Relaxed structures from a DFT study of a neutral C atom on Si's site in clean Si(001)-2×1, with its top two layers of Ge

They can include metastable forms and reference structures, such as a clean host or a free molecule. Learned potentials proposed many of the starting structures, and made any amorphous part.

A slab (CGe32H32Si191), relaxed in r2SCAN+rVV10 with the first 64 atoms held:
256
Lattice="15.3748 0 0 0 15.3748 0 0 0 32.5" pbc="T T F"
H 1.133 1.922 6
H 2.711 1.922 6
H 4.977 1.922 6
H 6.554 1.922 6
H 8.82 1.922 6
H 10.398 1.922 6
H 12.664 1.922 6
H 14.242 1.922 6
H 1.133 5.766 6
H 2.711 5.766 6
H 4.977 5.766 6
H 6.554 5.766 6
H 8.82 5.766 6
H 10.398 5.766 6
H 12.664 5.766 6
H 14.242 5.766 6
H 1.133 9.609 6
H 2.711 9.609 6
H 4.977 9.609 6
H 6.554 9.609 6
H 8.82 9.609 6
H 10.398 9.609 6
H 12.664 9.609 6
H 14.242 9.609 6
H 1.133 13.453 6
H 2.711 13.453 6
H 4.977 13.453 6
H 6.554 13.453 6
H 8.82 13.453 6
H 10.398 13.453 6
H 12.664 13.453 6
H 14.242 13.453 6
Si 0 1.922 6.968
Si 3.844 1.922 6.968
Si 7.687 1.922 6.968
Si 11.531 1.922 6.968
Si 0 5.766 6.968
Si 3.844 5.766 6.968
Si 7.687 5.766 6.968
Si 11.531 5.766 6.968
Si 0 9.609 6.968
Si 3.844 9.609 6.968
Si 7.687 9.609 6.968
Si 11.531 9.609 6.968
Si 0 13.453 6.968
Si 3.844 13.453 6.968
Si 7.687 13.453 6.968
Si 11.531 13.453 6.968
Si 0 0 8.327
Si 3.844 0 8.327
Si 7.687 0 8.327
Si 11.531 0 8.327
Si 0 3.844 8.327
Si 3.844 3.844 8.327
Si 7.687 3.844 8.327
Si 11.531 3.844 8.327
Si 0 7.687 8.327
Si 3.844 7.687 8.327
Si 7.687 7.687 8.327
Si 11.531 7.687 8.327
Si 0 11.531 8.327
Si 3.844 11.531 8.327
Si 7.687 11.531 8.327
Si 11.531 11.531 8.327
Si 1.922 0 9.691
Si 5.765 0 9.685
Si 9.609 0 9.682
Si 13.454 0 9.685
Si 1.922 3.845 9.683
Si 5.765 3.844 9.685
Si 9.609 3.844 9.681
Si 13.453 3.844 9.685
Si 1.922 7.687 9.684
Si 5.766 7.687 9.685
Si 9.609 7.687 9.681
Si 13.453 7.687 9.685
Si 1.922 11.53 9.683
Si 5.765 11.531 9.685
Si 9.609 11.531 9.68
Si 13.453 11.53 9.685
Si 1.922 1.929 11.048
Si 5.764 1.923 11.044
Si 9.609 1.923 11.037
Si 13.454 1.923 11.044
Si 1.922 5.765 11.042
Si 5.766 5.766 11.045
Si 9.609 5.766 11.036
Si 13.453 5.766 11.045
Si 1.922 9.61 11.042
Si 5.766 9.609 11.045
Si 9.609 9.609 11.036
Si 13.453 9.609 11.045
Si 1.922 13.446 11.048
Si 5.764 13.452 11.044
Si 9.609 13.451 11.037
Si 13.454 13.452 11.044
Si -0.001 1.93 12.408
Si 3.845 1.93 12.408
Si 7.69 1.923 12.396
Si 11.529 1.924 12.397
Si 0.002 5.766 12.402
Si 3.842 5.766 12.403
Si 7.692 5.765 12.398
Si 11.525 5.767 12.398
Si 0.002 9.608 12.402
Si 3.842 9.61 12.403
Si 7.692 9.609 12.397
Si 11.526 9.609 12.398
Si -0.001 13.444 12.408
Si 3.845 13.446 12.408
Si 7.69 13.451 12.397
Si 11.529 13.452 12.397
Si 0.005 0 13.753
Si 3.836 0 13.756
Si 7.692 0 13.751
Si 11.522 0.001 13.752
Si 7.696 3.844 13.756
Si 11.527 3.845 13.756
Si 3.853 3.853 13.775
Si 15.372 3.854 13.773
Si -0.001 7.687 13.761
Si 3.836 7.688 13.761
Si 7.693 7.687 13.755
Si 11.517 7.688 13.757
Si 3.853 11.523 13.775
Si 7.696 11.53 13.756
Si 11.527 11.531 13.756
Si 15.372 11.52 13.773
Si 1.919 0 15.125
Si 5.765 0 15.095
Si 9.606 0 15.123
Si 13.451 0 15.093
Si 1.925 3.846 15.13
Si 9.612 3.838 15.122
Si 5.788 3.861 15.127
Si 13.438 3.865 15.124
Si 1.917 7.687 15.128
Si 5.767 7.688 15.102
Si 9.604 7.687 15.131
Si 13.442 7.687 15.104
Si 1.925 11.529 15.13
Si 5.788 11.514 15.127
Si 9.612 11.537 15.122
Si 13.438 11.509 15.124
Si 13.455 1.923 16.445
Si 13.455 13.452 16.444
Si 1.924 1.921 16.489
Si 5.774 1.919 16.452
Si 9.611 1.918 16.488
Si 1.919 5.767 16.492
Si 5.793 5.794 16.486
Si 9.605 5.755 16.485
Si 13.419 5.795 16.49
Si 1.918 9.608 16.492
Si 5.793 9.581 16.486
Si 9.605 9.62 16.484
Si 13.419 9.579 16.49
Si 1.924 13.454 16.489
Si 5.774 13.456 16.452
Si 9.611 13.456 16.489
Si 3.869 1.918 17.823
Si 7.673 1.916 17.832
Si 11.557 1.917 17.82
Si 15.354 1.924 17.824
Si 3.867 5.77 17.823
Si 15.346 5.766 17.827
Si 3.866 9.605 17.824
Si 15.346 9.609 17.827
Si 3.869 13.456 17.823
Si 7.673 13.459 17.832
Si 11.558 13.457 17.82
Si 15.354 13.451 17.823
Si 7.708 5.801 17.876
Si 11.5 5.804 17.878
Si 7.708 9.575 17.875
Si 11.499 9.569 17.878
Si 3.902 0 19.185
Si 7.692 0 19.2
Si 11.602 0 19.181
Si 15.362 0 19.176
Si 3.864 3.843 19.173
Si 7.637 3.843 19.177
Si 11.548 3.841 19.167
Si 15.322 3.843 19.185
Si 3.92 7.687 19.177
Si 15.309 7.688 19.174
Si 3.864 11.533 19.173
Si 7.637 11.532 19.177
Si 11.548 11.533 19.166
Si 15.322 11.533 19.185
Si 7.928 7.688 19.316
Si 11.286 7.687 19.332
Si 9.593 3.942 20.444
C 9.59 7.687 20.385
Si 9.593 11.432 20.443
Si 1.942 0 20.463
Si 9.666 -0.001 20.479
Si 1.909 3.846 20.463
Si 1.928 7.688 20.46
Si 1.908 11.531 20.463
Si 5.796 0 20.615
Si 13.49 0 20.614
Si 5.74 3.846 20.605
Si 13.425 3.847 20.606
Si 5.866 7.688 20.574
Si 13.377 7.687 20.582
Si 5.74 11.529 20.605
Si 13.425 11.526 20.606
Si 9.624 6.077 21.516
Si 9.624 9.297 21.515
Si 1.924 1.923 21.793
Si 9.622 1.983 21.801
Si 1.92 5.768 21.797
Si 1.92 9.608 21.796
Si 9.622 13.39 21.801
Si 1.924 13.453 21.795
Si 5.76 1.925 21.988
Si 13.456 1.924 21.987
Si 5.749 5.785 21.956
Si 13.453 5.781 21.964
Si 5.749 9.591 21.956
Si 13.452 9.593 21.963
Si 13.456 13.449 21.987
Si 5.76 13.451 21.988
Ge 7.806 5.706 23.139
Ge 7.806 9.67 23.14
Ge 11.406 5.98 23.157
Ge 11.405 9.395 23.157
Ge 3.789 1.789 23.337
Ge 7.74 2.049 23.322
Ge 0.057 2.058 23.333
Ge 0.042 5.632 23.327
Ge 3.794 5.909 23.334
Ge 3.794 9.469 23.333
Ge 0.042 9.737 23.326
Ge 0.055 13.312 23.335
Ge 7.741 13.326 23.321
Ge 3.789 13.588 23.338
Ge 11.5 1.791 23.365
Ge 11.5 13.584 23.364
Ge 10.531 3.885 24.011
Ge 10.533 11.49 24.013
Ge 8.655 0.001 24.187
Ge 2.876 3.85 24.168
Ge 0.964 7.685 24.167
Ge 8.681 7.688 24.154
Ge 2.875 11.526 24.167
Ge 0.968 15.372 24.17
Ge 8.21 3.951 24.851
Ge 8.21 11.425 24.851
Ge 3.334 0.001 25.023
Ge 11.018 0 25.04
Ge 0.507 3.849 25.017
Ge 3.331 7.689 25.025
Ge 11.075 7.688 24.98
Ge 0.506 11.52 25.017

A slab (CGe32H32Si191), relaxed in r2SCAN+rVV10 with the first 64 atoms held:
256
Lattice="15.3748 0 0 0 15.3748 0 0 0 32.5" pbc="T T F"
H 1.133 1.922 6
H 2.711 1.922 6
H 4.977 1.922 6
H 6.554 1.922 6
H 8.82 1.922 6
H 10.398 1.922 6
H 12.664 1.922 6
H 14.242 1.922 6
H 1.133 5.766 6
H 2.711 5.766 6
H 4.977 5.766 6
H 6.554 5.766 6
H 8.82 5.766 6
H 10.398 5.766 6
H 12.664 5.766 6
H 14.242 5.766 6
H 1.133 9.609 6
H 2.711 9.609 6
H 4.977 9.609 6
H 6.554 9.609 6
H 8.82 9.609 6
H 10.398 9.609 6
H 12.664 9.609 6
H 14.242 9.609 6
H 1.133 13.453 6
H 2.711 13.453 6
H 4.977 13.453 6
H 6.554 13.453 6
H 8.82 13.453 6
H 10.398 13.453 6
H 12.664 13.453 6
H 14.242 13.453 6
Si 0 1.922 6.968
Si 3.844 1.922 6.968
Si 7.687 1.922 6.968
Si 11.531 1.922 6.968
Si 0 5.766 6.968
Si 3.844 5.766 6.968
Si 7.687 5.766 6.968
Si 11.531 5.766 6.968
Si 0 9.609 6.968
Si 3.844 9.609 6.968
Si 7.687 9.609 6.968
Si 11.531 9.609 6.968
Si 0 13.453 6.968
Si 3.844 13.453 6.968
Si 7.687 13.453 6.968
Si 11.531 13.453 6.968
Si 0 0 8.327
Si 3.844 0 8.327
Si 7.687 0 8.327
Si 11.531 0 8.327
Si 0 3.844 8.327
Si 3.844 3.844 8.327
Si 7.687 3.844 8.327
Si 11.531 3.844 8.327
Si 0 7.687 8.327
Si 3.844 7.687 8.327
Si 7.687 7.687 8.327
Si 11.531 7.687 8.327
Si 0 11.531 8.327
Si 3.844 11.531 8.327
Si 7.687 11.531 8.327
Si 11.531 11.531 8.327
Si 1.922 0 9.691
Si 5.765 0 9.685
Si 9.609 0 9.682
Si 13.454 0 9.685
Si 1.922 3.845 9.683
Si 5.766 3.844 9.685
Si 9.609 3.844 9.681
Si 13.453 3.844 9.685
Si 1.921 7.687 9.684
Si 5.765 7.687 9.685
Si 9.609 7.687 9.681
Si 13.453 7.687 9.685
Si 1.922 11.53 9.683
Si 5.766 11.53 9.685
Si 9.609 11.531 9.681
Si 13.453 11.53 9.685
Si 1.922 1.929 11.048
Si 5.764 1.923 11.044
Si 9.609 1.923 11.037
Si 13.454 1.923 11.044
Si 1.921 5.765 11.042
Si 5.766 5.766 11.045
Si 9.609 5.766 11.036
Si 13.453 5.766 11.045
Si 1.921 9.61 11.042
Si 5.766 9.609 11.045
Si 9.609 9.609 11.036
Si 13.453 9.609 11.045
Si 1.922 13.446 11.048
Si 5.764 13.452 11.044
Si 9.609 13.451 11.037
Si 13.454 13.452 11.044
Si -0.001 1.929 12.408
Si 3.845 1.931 12.408
Si 7.69 1.923 12.397
Si 11.528 1.923 12.397
Si 0.002 5.765 12.403
Si 3.842 5.767 12.402
Si 7.693 5.766 12.398
Si 11.526 5.766 12.398
Si 0.002 9.609 12.403
Si 3.842 9.609 12.402
Si 7.693 9.608 12.398
Si 11.526 9.609 12.398
Si -0.001 13.445 12.408
Si 3.845 13.445 12.408
Si 7.69 13.451 12.397
Si 11.528 13.452 12.397
Si 0.008 0 13.756
Si 3.839 0 13.753
Si 7.696 0 13.752
Si 11.526 0 13.751
Si 7.691 3.844 13.756
Si 11.522 3.845 13.756
Si 3.846 3.855 13.773
Si 15.366 3.852 13.775
Si 0.008 7.687 13.761
Si 3.844 7.688 13.761
Si 7.701 7.687 13.757
Si 11.525 7.688 13.755
Si 3.846 11.52 13.773
Si 7.691 11.53 13.756
Si 11.522 11.531 13.756
Si 15.366 11.522 13.775
Si 1.925 0 15.125
Si 5.768 0 15.093
Si 9.612 0 15.123
Si 13.453 0 15.096
Si 1.918 3.846 15.13
Si 9.606 3.838 15.122
Si 5.78 3.865 15.124
Si 13.43 3.861 15.127
Si 1.927 7.687 15.128
Si 5.777 7.687 15.104
Si 9.615 7.687 15.131
Si 13.451 7.688 15.102
Si 1.918 11.529 15.13
Si 5.78 11.51 15.124
Si 9.606 11.537 15.122
Si 13.43 11.514 15.127
Si 5.764 1.923 16.444
Si 5.764 13.452 16.445
Si 1.92 1.921 16.489
Si 9.607 1.918 16.489
Si 13.445 1.919 16.452
Si 1.925 5.767 16.491
Si 5.799 5.795 16.49
Si 9.613 5.755 16.484
Si 13.425 5.794 16.486
Si 1.925 9.608 16.492
Si 5.799 9.579 16.49
Si 9.613 9.62 16.485
Si 13.425 9.581 16.486
Si 1.92 13.454 16.489
Si 9.607 13.456 16.488
Si 13.445 13.456 16.452
Si 3.864 1.924 17.823
Si 7.661 1.918 17.82
Si 11.546 1.916 17.832
Si 15.349 1.919 17.823
Si 3.872 5.766 17.827
Si 15.352 5.77 17.824
Si 3.872 9.608 17.827
Si 15.352 9.605 17.824
Si 3.864 13.451 17.823
Si 7.661 13.457 17.82
Si 11.546 13.459 17.832
Si 15.349 13.457 17.823
Si 7.719 5.805 17.878
Si 11.51 5.8 17.875
Si 7.719 9.57 17.878
Si 11.51 9.574 17.876
Si 3.856 0 19.176
Si 7.617 0 19.181
Si 11.527 0 19.2
Si 15.316 0 19.186
Si 3.897 3.842 19.185
Si 7.671 3.841 19.166
Si 11.582 3.843 19.177
Si 15.355 3.843 19.173
Si 3.909 7.687 19.174
Si 15.299 7.687 19.177
Si 3.896 11.532 19.185
Si 7.671 11.534 19.167
Si 11.582 11.531 19.177
Si 15.355 11.533 19.173
Si 7.932 7.687 19.332
Si 11.291 7.687 19.316
Si 9.625 3.942 20.443
C 9.628 7.687 20.385
Si 9.626 11.433 20.444
Si 1.901 0.001 20.463
Si 9.553 0 20.478
Si 1.935 3.847 20.463
Si 1.916 7.688 20.461
Si 1.935 11.531 20.463
Si 5.729 0 20.614
Si 13.423 0 20.615
Si 5.794 3.848 20.606
Si 13.478 3.846 20.605
Si 5.841 7.687 20.582
Si 13.353 7.687 20.574
Si 5.793 11.527 20.606
Si 13.478 11.529 20.605
Si 9.594 6.077 21.515
Si 9.594 9.297 21.516
Si 1.92 1.924 21.794
Si 9.596 1.984 21.801
Si 1.924 5.769 21.798
Si 1.923 9.608 21.796
Si 9.597 13.392 21.801
Si 1.92 13.453 21.795
Si 5.763 1.925 21.987
Si 13.459 1.924 21.988
Si 5.766 5.781 21.964
Si 13.47 5.784 21.956
Si 5.766 9.594 21.964
Si 13.47 9.59 21.956
Si 5.763 13.45 21.987
Si 13.459 13.45 21.988
Ge 11.413 5.705 23.14
Ge 11.413 9.669 23.139
Ge 7.813 5.98 23.157
Ge 7.813 9.394 23.157
Ge 0.055 1.787 23.337
Ge 11.478 2.049 23.321
Ge 3.788 2.058 23.333
Ge 3.803 5.633 23.328
Ge 0.05 5.906 23.335
Ge 0.049 9.466 23.334
Ge 3.801 9.738 23.326
Ge 3.789 13.313 23.335
Ge 11.479 13.326 23.323
Ge 0.055 13.586 23.337
Ge 7.719 1.79 23.364
Ge 7.719 13.584 23.365
Ge 8.686 3.885 24.013
Ge 8.687 11.489 24.011
Ge 10.564 0 24.187
Ge 0.968 3.848 24.167
Ge 2.879 7.685 24.167
Ge 10.537 7.687 24.154
Ge 0.968 11.524 24.168
Ge 2.876 15.373 24.17
Ge 11.009 3.95 24.851
Ge 11.009 11.423 24.851
Ge 0.51 -0.001 25.023
Ge 8.2 0 25.04
Ge 3.338 3.849 25.017
Ge 0.513 7.687 25.025
Ge 8.143 7.687 24.98
Ge 3.338 11.521 25.017

A slab (CGe32H32Si191), relaxed in r2SCAN+rVV10 with the first 64 atoms held:
256
Lattice="15.3748 0 0 0 15.3748 0 0 0 32.5" pbc="T T F"
H 1.133 1.922 6
H 2.711 1.922 6
H 4.977 1.922 6
H 6.554 1.922 6
H 8.82 1.922 6
H 10.398 1.922 6
H 12.664 1.922 6
H 14.242 1.922 6
H 1.133 5.766 6
H 2.711 5.766 6
H 4.977 5.766 6
H 6.554 5.766 6
H 8.82 5.766 6
H 10.398 5.766 6
H 12.664 5.766 6
H 14.242 5.766 6
H 1.133 9.609 6
H 2.711 9.609 6
H 4.977 9.609 6
H 6.554 9.609 6
H 8.82 9.609 6
H 10.398 9.609 6
H 12.664 9.609 6
H 14.242 9.609 6
H 1.133 13.453 6
H 2.711 13.453 6
H 4.977 13.453 6
H 6.554 13.453 6
H 8.82 13.453 6
H 10.398 13.453 6
H 12.664 13.453 6
H 14.242 13.453 6
Si 0 1.922 6.968
Si 3.844 1.922 6.968
Si 7.687 1.922 6.968
Si 11.531 1.922 6.968
Si 0 5.766 6.968
Si 3.844 5.766 6.968
Si 7.687 5.766 6.968
Si 11.531 5.766 6.968
Si 0 9.609 6.968
Si 3.844 9.609 6.968
Si 7.687 9.609 6.968
Si 11.531 9.609 6.968
Si 0 13.453 6.968
Si 3.844 13.453 6.968
Si 7.687 13.453 6.968
Si 11.531 13.453 6.968
Si 0 0 8.327
Si 3.844 0 8.327
Si 7.687 0 8.327
Si 11.531 0 8.327
Si 0 3.844 8.327
Si 3.844 3.844 8.327
Si 7.687 3.844 8.327
Si 11.531 3.844 8.327
Si 0 7.687 8.327
Si 3.844 7.687 8.327
Si 7.687 7.687 8.327
Si 11.531 7.687 8.327
Si 0 11.531 8.327
Si 3.844 11.531 8.327
Si 7.687 11.531 8.327
Si 11.531 11.531 8.327
Si 1.926 0.008 9.687
Si 5.765 0.002 9.684
Si 9.61 0.002 9.68
Si 13.449 0.007 9.691
Si 1.923 3.845 9.682
Si 5.766 3.845 9.684
Si 9.609 3.845 9.679
Si 13.451 3.845 9.687
Si 1.924 7.686 9.682
Si 5.766 7.686 9.684
Si 9.609 7.686 9.679
Si 13.451 7.686 9.687
Si 1.925 11.523 9.687
Si 5.764 11.529 9.685
Si 9.61 11.529 9.68
Si 13.449 11.524 9.691
Si 5.765 1.925 11.044
Si 9.609 1.925 11.034
Si 1.926 5.765 11.039
Si 5.768 5.765 11.044
Si 9.607 5.765 11.035
Si 13.449 5.765 11.047
Si 5.765 9.606 11.043
Si 9.609 9.606 11.035
Si 1.922 13.453 11.032
Si 5.765 13.453 11.039
Si 9.61 13.453 11.03
Si 13.453 13.453 11.04
Si 1.934 1.934 11.051
Si 13.441 1.934 11.058
Si 1.933 9.597 11.051
Si 13.441 9.598 11.058
Si 0.004 1.928 12.397
Si 3.858 1.946 12.422
Si 7.693 1.921 12.391
Si 11.507 1.945 12.421
Si 0.005 5.765 12.393
Si 3.845 5.765 12.403
Si 7.693 5.765 12.399
Si 11.519 5.766 12.402
Si 0.004 9.603 12.397
Si 3.858 9.586 12.422
Si 7.692 9.609 12.391
Si 11.507 9.587 12.421
Si 0.005 13.453 12.392
Si 3.839 13.454 12.391
Si 7.693 13.452 12.388
Si 11.526 13.453 12.391
Si 0.005 0.002 13.746
Si 3.835 0.004 13.748
Si 7.694 -0.001 13.743
Si 11.518 0.003 13.748
Si 0.01 11.529 13.747
Si 3.84 11.529 13.747
Si 7.699 11.531 13.743
Si 11.523 11.53 13.747
Si 0.009 3.849 13.754
Si 7.698 3.839 13.751
Si 3.874 3.876 13.798
Si 11.491 3.875 13.795
Si 0.004 7.682 13.753
Si 3.869 7.655 13.797
Si 7.692 7.69 13.751
Si 11.486 7.657 13.795
Si 1.918 0.003 15.118
Si 5.765 0.001 15.082
Si 9.605 0 15.118
Si 13.449 0.004 15.085
Si 1.93 3.849 15.123
Si 13.449 3.85 15.092
Si 1.923 7.683 15.123
Si 13.442 7.682 15.091
Si 1.925 11.529 15.118
Si 5.77 11.53 15.08
Si 9.611 11.531 15.118
Si 13.454 11.529 15.085
Si 5.824 3.89 15.156
Si 9.559 3.888 15.187
Si 5.816 7.636 15.156
Si 9.552 7.642 15.186
Si 5.776 1.923 16.429
Si 13.451 1.925 16.436
Si 13.403 5.766 16.44
Si 5.771 9.606 16.424
Si 13.449 9.607 16.436
Si 5.764 13.453 16.424
Si 13.452 13.454 16.428
Si 1.924 1.924 16.482
Si 9.607 1.923 16.477
Si 1.96 5.766 16.482
Si 1.922 9.608 16.481
Si 9.605 9.607 16.476
Si 1.92 13.454 16.476
Si 9.609 13.453 16.478
Si 6.039 5.762 16.625
Si 9.333 5.765 16.661
Si 3.875 1.925 17.807
Si 11.553 1.926 17.816
Si 15.35 1.928 17.814
Si 7.669 2.016 17.805
Si 3.954 5.766 17.804
C 7.664 5.764 17.791
Si 11.459 5.768 17.812
Si 15.345 5.767 17.804
Si 7.663 9.517 17.798
Si 3.873 9.599 17.806
Si 11.551 9.6 17.814
Si 15.349 9.612 17.813
Si 3.868 13.454 17.804
Si 7.659 13.45 17.799
Si 11.557 13.456 17.809
Si 15.348 13.453 17.807
Si 7.668 7.4 18.942
Si 7.653 4.129 18.957
Si 7.667 0.038 19.142
Si 7.633 11.488 19.144
Si 3.898 0.001 19.162
Si 11.586 0.001 19.171
Si 15.351 0 19.16
Si 3.867 3.854 19.155
Si 11.556 3.854 19.165
Si 15.323 3.854 19.168
Si 3.894 7.676 19.164
Si 11.58 7.676 19.174
Si 15.349 7.684 19.159
Si 3.867 11.528 19.152
Si 11.556 11.531 19.158
Si 15.321 11.536 19.168
Si 1.937 0 20.438
Si 1.909 3.853 20.439
Si 9.553 3.903 20.365
Si 9.563 7.618 20.351
Si 1.932 7.68 20.44
Si 1.91 11.533 20.438
Si 9.586 11.526 20.422
Si 9.617 15.369 20.433
Si 5.798 3.908 20.499
Si 5.842 7.623 20.5
Si 5.799 0.005 20.576
Si 13.48 0.001 20.602
Si 13.435 3.854 20.599
Si 13.478 7.684 20.599
Si 5.751 11.522 20.574
Si 13.431 11.535 20.6
Si 9.557 1.957 21.695
Si 9.55 9.56 21.677
Si 1.916 1.927 21.759
Si 1.922 5.766 21.783
Si 9.618 5.766 21.773
Si 1.91 9.607 21.761
Si 9.606 13.442 21.773
Si 1.929 13.453 21.772
Si 5.801 1.966 21.889
Si 5.8 9.564 21.891
Si 5.778 13.451 21.949
Si 13.458 1.931 21.968
Si 5.765 5.767 21.952
Si 13.459 5.77 21.988
Si 13.447 9.61 21.968
Si 13.463 13.455 21.987
Ge 3.819 1.828 23.244
Ge 11.434 1.839 23.235
Ge 3.815 9.453 23.249
Ge 11.414 9.476 23.221
Ge 0.06 2.053 23.317
Ge 7.736 2.062 23.282
Ge 0.06 5.624 23.333
Ge 7.737 5.624 23.302
Ge 3.801 5.913 23.31
Ge 11.481 5.935 23.326
Ge 0.052 9.736 23.314
Ge 7.738 9.718 23.27
Ge 0.073 13.311 23.328
Ge 7.735 13.308 23.312
Ge 3.812 13.598 23.295
Ge 11.481 13.61 23.325
Ge 1.001 0.001 24.14
Ge 8.646 0.002 24.114
Ge 2.892 3.854 24.139
Ge 10.537 3.88 24.131
Ge 8.658 7.676 24.141
Ge 2.926 11.52 24.108
Ge 10.527 11.545 24.102
Ge 0.984 7.685 24.151
Ge 11.004 0.067 24.948
Ge 3.388 0.038 24.954
Ge 0.531 3.832 25.01
Ge 8.176 3.836 24.988
Ge 3.359 7.71 24.984
Ge 11.023 7.743 24.988
Ge 0.565 11.514 24.996
Ge 8.178 11.499 24.97
